Relaxed surfaces of Ni4O5Li2 (P-3m1)

Miller indices refer to the conventional cell with roughly a = 3.0 Å, c = 24.4 Å. A slab's termination, or an adsorbate's site, needn't be the most stable one. Unless it was free, the lattice is the bulk crystal's, which may come from another functional.

A (0001) slab (4 Li, 8 Ni and 10 O atoms), relaxed in r2SCAN+rVV10+U with the first 13 atoms held:
22
Lattice="3.0017 0 0 -1.5009 2.5996 0 0 0 37.0428" pbc="T T F"
Li 1.501 0.867 12.138
O 0 1.733 12.773
Ni 0 0 13.973
O 1.501 0.867 15.162
Ni 0 1.733 16.344
O 0 0 17.527
Ni 1.501 0.867 18.71
O 0 1.733 19.893
Ni 0 0 21.075
O 1.501 0.867 22.258
Ni 0 1.733 23.441
O 0 0 24.623
Ni 1.501 0.867 25.806
Li 1.501 0.867 7.024
O 0 1.733 7.657
Ni 0 0 8.863
O 1.501 0.867 10.074
Li 0 1.733 10.707
O 0 1.733 26.989
Ni 0 0 28.181
O 1.501 0.867 29.38
Li 0 1.733 30.015

A (10-13) slab (20 Li, 40 Ni and 50 O atoms, net moment 0.7 μB), relaxed in r2SCAN+rVV10+U with the first 41 atoms held:
110
Lattice="3.0017 0 0 1.5009 25.6243 0 0 0 26.2936" pbc="T T F"
Li 1.501 15.001 10.913
O 1.501 20.662 10.903
Ni 3.002 1.198 11.052
O 3.002 7.381 11.208
O 1.501 10.212 11.202
Ni 3.002 19.272 11.368
O 3.002 25.432 11.517
Ni 1.501 5.974 11.668
Li 3.002 9.344 11.835
O 1.501 17.882 11.834
Ni 1.501 24.042 11.982
O 3.002 4.578 12.131
Li 1.501 13.115 12.13
Ni 3.002 16.486 12.297
O 3.002 22.652 12.448
Ni 1.501 3.188 12.597
O 3.002 12.248 12.763
O 1.501 15.079 12.757
Ni 1.501 21.261 12.913
O 3.002 1.797 13.062
Li 3.002 7.459 13.052
Ni 1.501 10.834 13.221
Li 3.002 14.21 13.389
O 3.002 19.871 13.379
Ni 1.501 0.407 13.528
O 1.501 6.59 13.684
O 3.002 9.421 13.679
Ni 1.501 18.481 13.844
O 1.501 24.641 13.993
Ni 3.002 5.183 14.144
Li 1.501 8.553 14.311
O 3.002 17.091 14.31
Ni 3.002 23.251 14.459
O 1.501 3.786 14.608
Li 3.002 12.324 14.606
Ni 1.501 15.695 14.774
O 1.501 21.86 14.924
Ni 3.002 2.397 15.073
O 1.501 11.456 15.239
O 3.002 14.287 15.234
Ni 3.002 20.47 15.39
Li 1.501 14.584 6.883
O 3.002 5.955 7.34
Ni 1.501 25.32 7.266
Li 3.002 7.881 7.359
Ni 3.002 18.003 7.471
O 3.002 24.099 7.535
Ni 1.501 4.816 7.732
O 3.002 13.938 7.682
O 1.501 16.788 7.684
Ni 1.501 22.744 8.066
O 3.002 3.314 8.176
Ni 1.501 12.494 8.288
Li 3.002 15.72 8.328
O 3.002 21.436 8.491
Ni 1.501 2.067 8.621
O 1.501 8.086 8.606
O 3.002 11.225 8.641
Li 1.501 10.013 8.842
Ni 1.501 20.085 8.92
O 3.002 0.589 9.009
Ni 3.002 6.755 9.216
O 3.002 18.723 9.323
Li 3.002 13.903 9.596
Ni 3.002 24.823 9.562
O 1.501 5.292 9.734
Ni 1.501 17.263 9.84
O 1.501 23.441 9.978
Ni 3.002 3.977 10.143
O 3.002 15.932 10.215
O 1.501 13.125 10.267
Li 1.501 8.344 10.463
Ni 3.002 22.041 10.486
O 1.501 2.522 10.609
Ni 3.002 11.581 10.692
O 1.501 1.05 15.509
Li 1.501 6.705 15.553
Ni 3.002 10.101 15.754
O 1.501 19.092 15.801
Li 1.501 13.345 15.987
Ni 1.501 25.218 15.987
O 3.002 5.747 16.232
O 1.501 8.557 16.181
Ni 3.002 17.718 16.287
O 3.002 23.892 16.405
Ni 1.501 4.404 16.595
O 1.501 16.357 16.701
Li 3.002 7.794 16.861
Ni 1.501 22.431 17.034
O 3.002 2.971 17.119
Ni 3.002 14.961 17.217
O 3.002 21.025 17.321
Ni 1.501 1.525 17.484
Li 1.501 11.685 17.629
O 3.002 10.465 17.806
Ni 1.501 19.714 17.786
O 3.002 0.284 17.945
O 1.501 13.621 17.856
Li 3.002 5.98 18.121
Ni 1.501 9.199 18.162
O 3.002 18.325 18.248
Ni 3.002 24.443 18.397
Ni 1.501 16.957 18.677
O 1.501 4.915 18.817
O 3.002 7.754 18.768
O 1.501 23.34 18.77
Ni 3.002 3.738 18.914
Li 3.002 13.861 19.097
O 3.002 15.797 19.069
Li 1.501 7.114 19.579
